Relaxed structures from a DFT study of interstitial H in amorphous In-Ga-Zn oxide (In:Ga:Zn = 4:2:3)

They can include metastable forms and reference structures, such as a clean host or a free molecule. Learned potentials proposed many of the starting structures, and made any amorphous part.

A periodic cell (Ga16HIn32O96Zn24, charge +1), relaxed in r2SCAN:
169
Lattice="12.9624 0 0 0 12.9624 0 0 0 12.9624" pbc="T T T"
Ga 0.828 9.059 0.024
In 1.124 5.629 0.297
O 2.362 10.062 0.277
Zn 4.629 4.242 0.522
Zn 2.662 1.661 0.664
Zn 1.564 11.836 0.651
O 9.578 12.303 0.654
Zn 4.988 11.792 0.773
O 12.656 11.999 0.779
Ga 9.623 1.125 1.012
In 6.311 1.707 0.998
O 9.74 5.132 0.959
O 12.896 4.095 1.216
O 7.629 7.553 1.236
O 3.124 12.727 1.21
In 9.773 7.316 1.317
O 4.068 7.375 1.322
O 12.468 9.043 1.257
In 7.493 9.606 1.286
Zn 5.926 6.685 1.445
In 11.035 10.761 1.368
O 11.267 1.711 1.5
O 6.281 3.669 1.506
Zn 3.459 9.213 1.71
O 1.087 1.8 1.778
O 5.232 10.081 1.778
Zn 11.206 4.748 2.04
O 9.589 9.395 2.081
O 5.578 0.112 2.199
O 8.218 1.264 2.24
O 1.174 6.379 2.18
O 3.763 4.409 2.412
In 12.647 0.297 2.555
O 11.193 6.763 2.74
In 3.106 6.412 2.936
Ga 0.389 3.197 2.982
In 0.07 7.95 3.004
Zn 7.339 12.621 2.978
O 7.529 10.728 3.145
O 2.228 8.779 3.16
O 11.182 11.918 3.183
In 3.425 12.751 3.22
Ga 6.287 4.169 3.256
O 6.11 5.997 3.267
O 11.782 4.042 3.746
Ga 3.449 3.247 3.818
In 5.652 10.187 3.914
O 1.367 12.165 3.855
O 7.882 3.733 4.031
Zn 9.117 9.762 3.968
O 12.911 1.696 4.146
Zn 8.605 1.92 4.058
O 1.727 3.833 4.134
O 3.363 1.454 4.402
O 12.621 9.498 4.398
Zn 1.705 10.232 4.354
O 5.176 3.336 4.54
Zn 11.205 5.837 4.467
O 3.974 11.2 4.468
Ga 6.635 7.131 4.591
O 5.198 8.275 4.557
O 8.171 8.169 4.743
O 7.315 0.474 4.823
O 2.933 6.326 4.982
O 12.908 6.695 5.018
In 11.745 11.335 5.09
Zn 11.526 2.547 5.22
In 1.288 0.659 5.527
In 5.65 1.575 5.573
O 9.681 2.202 5.622
In 1.245 5.202 5.626
O 9.706 10.82 5.564
H 7.401 9.818 5.701
O 9.873 5.605 5.785
O 6.791 10.574 5.824
In 3.591 8.054 5.94
In 8.162 4.291 5.96
Zn 8.17 12.054 5.956
O 12.317 0.053 6.182
O 6.957 6.152 6.18
O 1.885 9.303 6.177
In 12.921 8.377 6.273
Zn 3.944 11.356 6.441
O 12.549 3.757 6.547
In 8.914 7.346 6.59
O 4.848 0.172 6.859
O 2.255 12.188 6.928
O 1.998 1.957 7.012
O 6.91 2.679 6.957
O 12.348 10.318 7.012
O 10.891 7.916 7.052
Zn 10.961 4.605 7.243
O 4.409 9.627 7.174
O 1.849 4.803 7.57
O 4.34 6.813 7.55
O 8.352 9.221 7.64
In 10.34 9.932 7.616
In 8.962 1.878 7.661
Zn 6.372 9.877 7.708
Ga 0.914 3.203 7.815
O 9.171 3.98 7.758
O 7.966 12.876 7.826
Zn 3.24 0.788 7.947
Zn 11.793 0.001 8.036
Ga 6.28 6.467 7.985
In 1.178 10.789 8.002
O 0.295 7.702 8.3
Zn 5.993 12.831 8.443
O 10.752 1.543 8.543
O 8.198 6.573 8.525
O 10.453 11.665 8.644
O 5.744 4.799 8.704
In 3.564 5.199 8.693
Ga 6.385 3.075 8.76
Ga 11.504 7.31 8.846
O 6.166 8.159 8.824
O 11.017 5.513 8.968
In 4.112 8.566 9.05
O 5.779 11.078 9.152
O 5.489 1.569 9.26
Ga 8.831 12.066 9.279
O 0.182 12.215 9.294
O 0.351 2.622 9.429
Zn 8.98 4.996 9.42
O 2.25 9.685 9.475
O 10.419 8.715 9.58
O 7.994 2.657 9.664
In 8.265 8.444 9.684
O 3.142 0.317 9.811
O 3.316 3.522 9.848
O 3.118 6.862 10.036
Zn 11.423 2.252 10.121
In 1.163 7.795 10.223
In 1.216 0.904 10.346
O 8.275 10.636 10.31
Zn 11.976 5.166 10.658
O 12.164 7.153 10.726
O 9.023 0.094 10.842
In 4.643 1.046 11.117
In 6.194 10.296 11.095
Ga 8.085 1.645 11.176
Ga 2.247 3.865 11.231
O 4.352 9.096 11.179
In 3.005 10.82 11.177
O 0.779 4.97 11.299
O 8.518 5.16 11.273
O 12.179 0.921 11.41
O 7.175 8.383 11.421
Ga 11.144 8.747 11.372
O 12.949 9.567 11.376
In 12.351 11.737 11.355
O 11.154 3.62 11.569
O 1.488 12.142 11.665
O 4.72 11.876 11.819
O 6.587 1.062 12.015
O 1.626 2.278 12.02
Zn 7.433 6.597 12.04
O 10.65 10.607 11.98
Ga 8.957 11.517 12.011
In 3.896 7.044 12.094
O 1.688 7.536 12.347
O 9.939 7.854 12.349
Ga 9.53 4.156 12.411
O 3.049 4.968 12.577
O 5.642 5.932 12.593
O 8.937 2.373 12.68
O 7.296 11.017 12.798
O 4.361 2.208 12.929
In 12.585 2.382 12.927

A periodic cell (Ga16HIn32O96Zn24, charge +1), relaxed in HSE06:
169
Lattice="12.9624 0 0 0 12.9624 0 0 0 12.9624" pbc="T T T"
Ga 0.833 9.047 0.025
In 1.12 5.627 0.295
O 2.37 10.044 0.271
Zn 4.617 4.224 0.534
Zn 1.567 11.813 0.645
O 9.579 12.294 0.642
Zn 2.643 1.636 0.651
Zn 4.97 11.789 0.781
O 12.659 11.995 0.774
O 9.729 5.145 0.943
Ga 9.616 1.115 1
In 6.3 1.706 1.005
O 12.889 4.1 1.208
O 3.113 12.717 1.227
In 9.749 7.326 1.313
O 4.061 7.354 1.333
O 7.62 7.596 1.273
O 12.49 9.064 1.27
In 7.501 9.634 1.311
In 11.041 10.763 1.362
O 11.262 1.696 1.478
O 6.256 3.648 1.533
Zn 5.937 6.691 1.456
Zn 3.465 9.195 1.717
O 1.055 1.802 1.763
O 5.232 10.083 1.796
Zn 11.211 4.783 2.014
O 9.592 9.412 2.078
O 5.575 0.119 2.19
O 8.225 1.261 2.235
O 1.171 6.394 2.162
In 12.633 0.3 2.542
O 3.803 4.405 2.471
O 11.184 6.779 2.726
In 3.088 6.394 2.934
Ga 0.355 3.192 2.974
In 0.065 7.954 2.999
Zn 7.322 12.635 2.99
O 2.211 8.778 3.147
O 7.522 10.735 3.159
O 11.209 11.9 3.176
In 3.398 12.731 3.228
Ga 6.193 4.155 3.283
O 6.113 5.989 3.282
O 11.751 4.045 3.724
Ga 3.387 3.213 3.831
In 5.66 10.18 3.924
O 1.352 12.134 3.853
Zn 9.114 9.752 3.971
O 12.881 1.693 4.132
Zn 8.6 1.938 4.051
O 7.78 3.703 4.082
O 1.687 3.876 4.102
O 3.174 1.439 4.34
O 12.61 9.476 4.412
Zn 1.678 10.208 4.354
Zn 11.212 5.845 4.456
O 4.018 11.227 4.472
O 5.113 3.239 4.551
Ga 6.642 7.123 4.599
O 5.217 8.283 4.585
O 7.342 0.471 4.836
O 8.177 8.158 4.753
O 2.93 6.344 4.972
O 12.912 6.694 5.026
In 11.756 11.32 5.081
Zn 11.518 2.581 5.207
In 1.278 0.653 5.498
In 5.742 1.587 5.633
O 9.671 2.236 5.625
In 1.255 5.215 5.623
O 9.728 10.811 5.558
H 7.411 9.815 5.718
O 9.873 5.617 5.777
O 6.805 10.569 5.833
In 3.601 8.053 5.946
In 8.187 4.3 5.963
Zn 8.192 12.042 5.973
O 12.336 0.014 6.173
O 6.965 6.147 6.186
O 1.895 9.28 6.164
In 12.936 8.372 6.281
Zn 3.941 11.363 6.439
O 12.546 3.774 6.546
In 8.924 7.35 6.591
O 4.849 0.206 6.858
O 2.254 12.18 6.933
O 1.967 1.945 6.989
O 6.934 2.701 6.992
O 12.37 10.301 7.024
O 10.9 7.914 7.055
Zn 10.967 4.633 7.246
O 4.398 9.629 7.187
O 1.872 4.786 7.543
O 4.335 6.814 7.553
O 8.375 9.22 7.629
In 10.359 9.923 7.605
In 8.976 1.898 7.674
Zn 6.366 9.878 7.709
Ga 0.914 3.201 7.798
O 9.182 3.991 7.757
O 7.973 12.897 7.827
Zn 3.217 0.795 7.928
Ga 6.284 6.466 7.98
In 1.177 10.806 8.017
Zn 11.793 12.958 8.027
O 0.309 7.695 8.299
Zn 5.995 12.845 8.449
O 8.202 6.587 8.515
O 10.749 1.533 8.55
O 10.432 11.665 8.594
O 5.745 4.807 8.71
In 3.559 5.216 8.691
Ga 6.397 3.09 8.791
Ga 11.52 7.32 8.848
O 6.166 8.16 8.8
O 11.026 5.53 8.974
In 4.12 8.563 9.051
O 5.807 11.085 9.16
O 5.523 1.576 9.297
Ga 8.834 12.067 9.27
O 0.179 12.216 9.307
O 0.367 2.613 9.413
Zn 8.998 5.021 9.412
O 2.258 9.694 9.478
O 10.432 8.716 9.578
O 8.007 2.662 9.675
In 8.282 8.456 9.654
O 3.143 0.381 9.807
O 3.317 3.571 9.857
O 3.118 6.876 10.039
Zn 11.449 2.245 10.119
In 1.172 7.814 10.217
O 8.29 10.632 10.298
In 1.22 0.905 10.351
Zn 11.981 5.181 10.668
O 12.187 7.169 10.716
O 9.004 0.086 10.836
In 4.652 1.031 11.125
In 6.212 10.277 11.085
Ga 8.081 1.641 11.178
Ga 2.244 3.867 11.238
O 4.368 9.086 11.173
In 3.017 10.79 11.198
O 0.777 4.965 11.318
O 8.517 5.151 11.264
O 12.202 0.921 11.416
O 7.194 8.359 11.372
Ga 11.16 8.76 11.366
O 0 9.57 11.385
In 12.377 11.743 11.372
O 11.153 3.626 11.566
O 1.514 12.131 11.655
O 4.721 11.862 11.816
O 6.588 1.076 12.032
O 1.615 2.284 12.017
Zn 7.383 6.566 11.976
O 10.672 10.624 11.96
Ga 8.97 11.508 11.997
In 3.881 7.031 12.104
O 1.69 7.529 12.341
Ga 9.529 4.154 12.406
O 9.992 7.866 12.37
O 3.038 4.963 12.599
O 5.625 5.938 12.601
O 8.946 2.37 12.671
O 7.316 10.977 12.776
O 4.349 2.191 12.923
In 12.581 2.386 12.926

A periodic cell (Ga16HIn32O96Zn24, charge -1), relaxed in r2SCAN:
169
Lattice="12.9624 0 0 0 12.9624 0 0 0 12.9624" pbc="T T T"
In 1.116 5.627 0.274
O 2.371 10.059 0.258
Zn 4.615 4.229 0.516
Zn 1.535 11.855 0.571
Zn 2.661 1.655 0.679
O 9.54 12.284 0.685
Zn 5.02 11.747 0.76
O 12.679 12.031 0.91
Ga 9.615 1.107 1.024
In 6.326 1.677 1.032
O 9.741 5.103 0.956
O 3.136 12.71 1.149
O 12.899 4.065 1.17
O 7.599 7.518 1.166
O 12.472 9.039 1.213
In 9.753 7.289 1.274
O 4.053 7.376 1.282
In 7.436 9.588 1.298
In 11.043 10.786 1.346
Zn 5.899 6.662 1.41
O 11.259 1.694 1.509
O 6.259 3.644 1.519
Zn 3.49 9.23 1.717
O 1.086 1.791 1.776
O 5.279 10.066 1.831
O 9.546 9.366 1.894
Zn 11.244 4.761 2.001
O 5.611 0.056 2.202
O 1.149 6.373 2.162
O 8.215 1.244 2.259
O 3.704 4.398 2.375
In 12.651 0.249 2.643
O 11.197 6.781 2.703
In 3.09 6.433 2.918
Ga 0.402 3.183 2.957
In 0.087 7.989 2.985
Zn 7.371 12.582 3.048
O 2.261 8.736 3.147
O 5.995 5.969 3.232
O 7.608 10.675 3.206
O 11.097 11.912 3.211
In 3.459 12.712 3.171
Ga 6.278 4.161 3.261
O 11.805 4.062 3.719
Ga 3.443 3.243 3.797
Zn 9.136 9.516 3.842
O 1.419 12.193 3.791
O 7.878 3.76 4.033
Zn 8.601 1.933 4.063
O 1.723 3.818 4.137
In 5.745 10.183 4.062
O 12.924 1.707 4.154
O 3.42 1.439 4.346
Zn 11.19 5.861 4.426
O 12.759 9.56 4.383
Zn 1.769 10.244 4.354
O 3.919 11.111 4.393
O 5.155 3.379 4.556
Ga 6.559 7.053 4.581
O 8.141 7.964 4.591
O 5.177 8.253 4.57
O 7.322 0.542 4.835
H 10.301 9.514 4.889
O 2.919 6.313 4.967
O 12.893 6.7 5
In 11.54 11.248 5.122
Zn 11.542 2.589 5.182
In 1.339 0.596 5.5
In 5.655 1.613 5.577
O 9.701 2.278 5.598
In 1.231 5.203 5.617
O 9.895 5.627 5.783
In 3.574 8.033 5.949
O 6.425 10.947 5.926
In 8.196 4.304 5.97
Zn 8.029 12.006 6.068
O 12.419 12.897 6.118
O 6.928 6.093 6.164
O 1.862 9.258 6.196
In 12.876 8.383 6.259
Zn 4.239 11.404 6.375
O 9.846 11.561 6.368
O 12.552 3.763 6.541
In 8.924 7.425 6.503
O 2.426 12.145 6.826
O 4.884 0.294 6.936
O 1.986 1.908 7.008
O 6.937 2.696 6.976
O 10.879 7.936 7.092
O 12.358 10.281 7.077
Zn 10.973 4.637 7.225
O 4.364 9.584 7.168
O 1.875 4.76 7.543
O 4.352 6.766 7.536
In 8.973 1.849 7.607
O 8.384 9.25 7.59
Zn 6.404 9.865 7.563
Ga 0.922 3.172 7.796
O 9.216 3.943 7.758
In 10.37 10.012 7.768
Zn 3.226 0.732 7.95
In 1.311 10.752 7.855
Zn 11.798 12.849 7.922
Ga 6.291 6.436 7.958
O 7.986 12.928 8.025
O 0.297 7.606 8.263
O 8.219 6.56 8.461
Zn 6.024 12.801 8.505
O 10.676 1.332 8.576
O 5.761 4.781 8.73
In 3.574 5.179 8.691
O 6.192 8.151 8.747
Ga 6.424 3.062 8.792
Ga 11.496 7.284 8.834
O 11.009 5.487 8.97
In 4.148 8.578 9.034
O 5.722 11.012 9.112
O 0.342 12.245 9.107
O 10.738 11.564 9.172
O 5.557 1.561 9.345
O 0.318 2.594 9.4
Zn 8.978 4.989 9.407
O 2.253 9.658 9.448
Ga 9.015 12.162 9.359
In 8.243 8.446 9.614
O 10.4 8.678 9.598
O 8.034 2.697 9.712
O 3.156 0.308 9.836
O 3.294 3.5 9.838
O 3.13 6.855 10.013
Zn 11.404 2.173 10.082
In 1.161 7.787 10.176
In 1.207 0.864 10.33
O 8.289 10.692 10.288
Zn 11.969 5.124 10.647
O 12.172 7.115 10.704
O 9.065 0.127 10.959
In 6.206 10.303 11.045
In 12.218 11.639 10.964
In 4.646 1.034 11.148
In 2.995 10.818 11.139
Ga 8.071 1.654 11.204
Ga 2.232 3.832 11.227
O 4.359 9.086 11.166
O 0.771 4.938 11.286
O 8.513 5.153 11.266
O 12.913 9.531 11.309
O 12.172 0.839 11.355
O 7.18 8.386 11.361
Ga 11.123 8.691 11.384
O 11.137 3.56 11.539
O 1.368 12.035 11.581
O 4.712 11.858 11.809
O 1.616 2.233 12.008
Zn 7.455 6.617 12.034
O 10.639 10.556 12.027
Ga 8.946 11.486 12.039
O 6.589 1.035 12.052
In 3.888 7.042 12.066
O 1.674 7.536 12.312
O 9.94 7.694 12.278
Ga 9.53 4.141 12.395
O 3.038 4.953 12.555
O 5.635 5.917 12.554
O 8.906 2.383 12.724
O 7.264 10.99 12.788
O 4.36 2.206 12.945
In 12.572 2.289 12.921
Ga 0.826 9.083 12.932

A periodic cell (Ga16HIn32O96Zn24, charge -1), relaxed in HSE06:
169
Lattice="12.9624 0 0 0 12.9624 0 0 0 12.9624" pbc="T T T"
O 2.367 10.045 0.246
In 1.121 5.62 0.275
Zn 4.602 4.229 0.535
Zn 1.536 11.841 0.563
Zn 2.651 1.635 0.67
O 9.544 12.281 0.671
Zn 5.005 11.744 0.76
O 12.69 12.025 0.936
Ga 9.612 1.104 1.015
In 6.315 1.676 1.034
O 9.758 5.11 0.953
O 7.6 7.554 1.15
O 12.917 4.061 1.175
O 12.483 9.059 1.22
O 3.125 12.699 1.179
In 9.744 7.296 1.274
O 4.043 7.379 1.279
In 7.445 9.613 1.314
In 11.044 10.796 1.34
Zn 5.899 6.693 1.414
O 11.261 1.68 1.489
O 6.224 3.617 1.56
Zn 3.494 9.234 1.709
O 1.082 1.786 1.788
O 5.286 10.065 1.838
O 9.548 9.378 1.893
Zn 11.273 4.785 1.994
O 1.128 6.403 2.14
O 5.618 0.052 2.172
O 8.22 1.242 2.252
O 3.704 4.46 2.392
In 12.646 0.254 2.645
O 11.184 6.794 2.707
In 3.052 6.474 2.909
Ga 0.413 3.168 2.969
In 0.067 8.004 2.981
Zn 7.354 12.591 3.046
O 2.253 8.743 3.132
O 6.075 5.994 3.221
O 7.595 10.675 3.219
O 11.118 11.901 3.208
In 3.458 12.73 3.191
Ga 6.299 4.185 3.282
O 11.822 4.063 3.713
Ga 3.487 3.299 3.809
Zn 9.134 9.505 3.845
O 1.435 12.217 3.823
O 7.89 3.761 4.049
Zn 8.586 1.93 4.072
O 1.741 3.799 4.145
In 5.739 10.181 4.069
O 12.916 1.692 4.166
O 3.594 1.481 4.288
Zn 11.196 5.86 4.43
O 12.766 9.55 4.393
Zn 1.771 10.235 4.363
O 3.929 11.124 4.386
O 5.172 3.476 4.611
Ga 6.57 7.063 4.598
O 8.147 7.973 4.629
O 5.186 8.258 4.594
O 7.288 0.554 4.828
H 10.344 9.485 4.867
O 2.903 6.34 4.951
O 12.898 6.691 5.015
In 11.511 11.215 5.113
Zn 11.534 2.61 5.175
In 1.266 0.543 5.539
In 5.625 1.639 5.553
O 9.701 2.258 5.606
In 1.243 5.2 5.603
O 9.887 5.623 5.783
O 6.407 10.941 5.93
In 8.186 4.304 5.979
In 3.578 8.029 5.962
Zn 8.006 12.018 6.068
O 12.37 12.85 6.124
O 6.928 6.089 6.168
O 1.865 9.243 6.199
In 12.883 8.374 6.263
O 9.818 11.503 6.341
Zn 4.234 11.406 6.376
O 12.546 3.768 6.544
In 8.932 7.413 6.518
O 2.406 12.125 6.843
O 4.874 0.313 6.924
O 1.958 1.881 6.97
O 6.933 2.69 6.973
O 10.882 7.93 7.093
O 12.363 10.257 7.09
Zn 10.965 4.646 7.23
O 4.346 9.58 7.185
O 1.897 4.73 7.508
O 4.339 6.761 7.537
In 8.975 1.858 7.607
O 8.392 9.234 7.594
Zn 6.395 9.861 7.567
Ga 0.923 3.161 7.774
O 9.207 3.941 7.754
In 10.37 10 7.761
Zn 3.216 0.732 7.936
In 1.303 10.733 7.87
Zn 11.779 12.834 7.938
Ga 6.283 6.426 7.952
O 7.997 12.936 8.016
O 0.304 7.602 8.263
O 8.212 6.558 8.457
Zn 6.026 12.812 8.485
O 10.66 1.326 8.585
O 5.75 4.775 8.717
In 3.564 5.186 8.684
O 6.183 8.141 8.727
Ga 6.421 3.057 8.784
Ga 11.505 7.285 8.834
O 11.008 5.495 8.974
In 4.152 8.569 9.038
O 5.743 11.02 9.118
O 0.335 12.232 9.118
O 10.723 11.55 9.159
O 5.572 1.558 9.362
O 0.331 2.568 9.376
Zn 8.975 4.994 9.408
Ga 9.008 12.16 9.354
O 2.256 9.655 9.458
In 8.246 8.442 9.59
O 10.399 8.669 9.595
O 8.023 2.707 9.716
O 3.15 0.368 9.834
O 3.278 3.536 9.836
O 3.127 6.861 10.012
Zn 11.424 2.16 10.082
In 1.165 7.792 10.17
In 1.206 0.856 10.338
O 8.295 10.691 10.282
Zn 11.966 5.134 10.655
O 12.188 7.125 10.69
O 9.041 0.126 10.95
In 6.219 10.291 11.034
In 12.23 11.635 10.957
In 4.654 1.025 11.148
Ga 8.064 1.66 11.201
Ga 2.224 3.831 11.232
O 4.369 9.077 11.16
In 2.999 10.787 11.158
O 0.76 4.926 11.307
O 8.522 5.157 11.275
O 7.187 8.371 11.316
O 12.916 9.53 11.312
O 12.19 0.83 11.361
Ga 11.13 8.699 11.373
O 11.14 3.559 11.542
O 1.385 12.021 11.571
O 4.704 11.848 11.802
O 1.599 2.236 12.011
Zn 7.429 6.61 12.02
O 10.656 10.572 12.011
Ga 8.953 11.483 12.025
O 6.585 1.055 12.061
In 3.876 7.032 12.066
O 1.671 7.528 12.303
O 9.992 7.7 12.301
Ga 9.536 4.142 12.4
O 3.029 4.953 12.556
O 5.619 5.927 12.566
O 8.913 2.383 12.715
O 7.279 10.96 12.769
O 4.349 2.197 12.935
In 12.57 2.297 12.923
Ga 0.821 9.068 12.93

A periodic cell (Ga16HIn32O96Zn24, charge +1), relaxed in r2SCAN:
169
Lattice="12.9624 0 0 0 12.9624 0 0 0 12.9624" pbc="T T T"
Ga 0.836 9.05 0.018
In 1.129 5.615 0.274
O 2.368 10.057 0.28
Zn 4.619 4.263 0.501
Zn 2.653 1.659 0.647
Zn 1.556 11.832 0.644
O 9.54 12.295 0.689
Zn 4.995 11.773 0.761
O 12.648 11.997 0.768
O 9.706 5.13 0.935
Ga 9.615 1.125 1.007
In 6.285 1.73 0.985
O 12.876 4.094 1.187
O 7.611 7.578 1.178
O 12.465 9.041 1.242
O 3.113 12.731 1.202
In 9.741 7.318 1.308
O 4.073 7.412 1.278
Zn 5.919 6.701 1.407
In 7.455 9.627 1.353
In 11.032 10.756 1.363
O 11.263 1.699 1.484
O 6.226 3.668 1.549
Zn 3.508 9.254 1.72
O 1.072 1.802 1.763
O 5.271 10.112 1.861
Zn 11.191 4.761 1.998
O 5.588 0.104 2.133
O 1.147 6.388 2.147
O 9.575 9.391 2.066
O 8.228 1.274 2.265
O 3.71 4.488 2.352
In 12.646 0.285 2.544
O 11.17 6.756 2.721
In 3.075 6.502 2.908
Zn 7.349 12.612 2.889
Ga 0.346 3.187 2.957
In 0.048 7.944 2.985
O 2.257 8.749 3.139
O 6.099 6.05 3.232
O 7.574 10.759 3.21
O 11.192 11.897 3.183
In 3.439 12.771 3.208
Ga 6.223 4.226 3.28
O 11.728 4.019 3.71
Ga 3.407 3.349 3.763
O 1.365 12.188 3.845
Zn 8.597 1.947 4.033
Zn 9.135 9.71 3.97
O 12.889 1.688 4.138
O 7.784 3.708 4.07
O 1.674 3.838 4.105
In 5.715 10.26 4.064
O 3.475 1.534 4.319
Zn 1.791 10.227 4.35
Zn 11.178 5.817 4.443
O 12.674 9.48 4.385
O 3.89 11.167 4.427
O 5.051 3.595 4.625
Ga 6.64 7.151 4.571
O 5.235 8.324 4.616
O 6.948 0.584 4.712
O 8.23 8.086 4.652
O 2.92 6.336 4.957
O 12.884 6.672 4.994
In 11.796 11.293 5.07
Zn 11.495 2.541 5.196
H 6.841 12.747 5.283
In 1.243 0.632 5.529
In 5.414 1.794 5.606
O 9.644 2.168 5.59
In 1.241 5.203 5.608
O 9.852 10.609 5.574
O 9.856 5.6 5.775
In 3.594 8.047 5.938
O 6.465 11.054 5.911
In 8.124 4.314 5.974
O 12.289 0.022 6.176
O 6.949 6.166 6.155
O 1.884 9.271 6.164
In 12.945 8.343 6.259
Zn 8.277 11.277 6.429
Zn 4.066 11.444 6.401
O 12.522 3.746 6.523
In 8.932 7.402 6.529
O 4.795 0.313 6.893
O 2.289 12.187 6.884
O 1.977 1.96 6.965
O 6.874 2.69 6.961
O 12.425 10.293 7.015
O 10.911 7.875 7.064
Zn 10.936 4.594 7.217
O 4.312 9.649 7.183
O 1.844 4.79 7.546
O 4.344 6.803 7.54
In 8.931 1.837 7.617
O 8.394 9.403 7.57
Zn 6.266 9.918 7.58
O 9.151 3.955 7.744
In 10.502 9.874 7.723
Ga 0.892 3.199 7.788
O 8.02 12.793 7.834
Ga 6.283 6.48 7.943
Zn 3.184 0.795 7.959
In 1.265 10.771 7.97
Zn 11.813 12.944 8.04
O 0.297 7.652 8.294
Zn 6.012 12.837 8.396
O 10.71 1.489 8.529
O 8.228 6.634 8.459
O 5.771 4.817 8.707
In 3.567 5.195 8.673
O 6.189 8.212 8.695
O 10.52 11.625 8.732
Ga 6.401 3.082 8.782
Ga 11.513 7.249 8.852
O 11.011 5.465 8.964
In 4.124 8.567 9.044
O 5.77 11.086 9.132
O 5.542 1.559 9.296
Ga 8.891 12.08 9.325
O 0.226 12.2 9.265
O 0.326 2.597 9.393
Zn 8.977 5.027 9.382
O 2.246 9.662 9.484
In 8.235 8.506 9.606
O 10.414 8.671 9.581
O 8.018 2.635 9.66
O 3.136 0.328 9.814
O 3.305 3.51 9.807
O 3.129 6.857 10.016
Zn 11.397 2.225 10.092
In 1.163 7.776 10.213
In 1.205 0.894 10.341
O 8.284 10.646 10.324
Zn 11.971 5.131 10.658
O 12.159 7.124 10.722
O 9.048 0.094 10.89
In 4.65 1.026 11.112
In 6.193 10.307 11.071
Ga 8.077 1.635 11.178
Ga 2.251 3.855 11.203
O 8.507 5.16 11.234
O 4.357 9.091 11.164
In 2.998 10.804 11.176
O 0.78 4.955 11.273
O 7.131 8.363 11.318
In 12.345 11.713 11.322
O 12.171 0.902 11.385
Ga 11.138 8.721 11.381
O 12.935 9.547 11.37
O 11.132 3.591 11.553
O 1.478 12.125 11.657
O 4.711 11.862 11.814
O 6.59 1.039 12.027
O 1.615 2.276 12.003
Zn 7.445 6.619 12.006
O 10.643 10.595 11.995
Ga 8.946 11.498 12.041
In 3.902 7.046 12.071
O 1.687 7.529 12.328
O 9.923 7.823 12.333
Ga 9.508 4.155 12.384
O 3.048 4.97 12.533
O 5.648 5.925 12.568
O 8.905 2.379 12.694
O 7.281 10.983 12.804
O 4.35 2.221 12.905
In 12.572 2.369 12.905
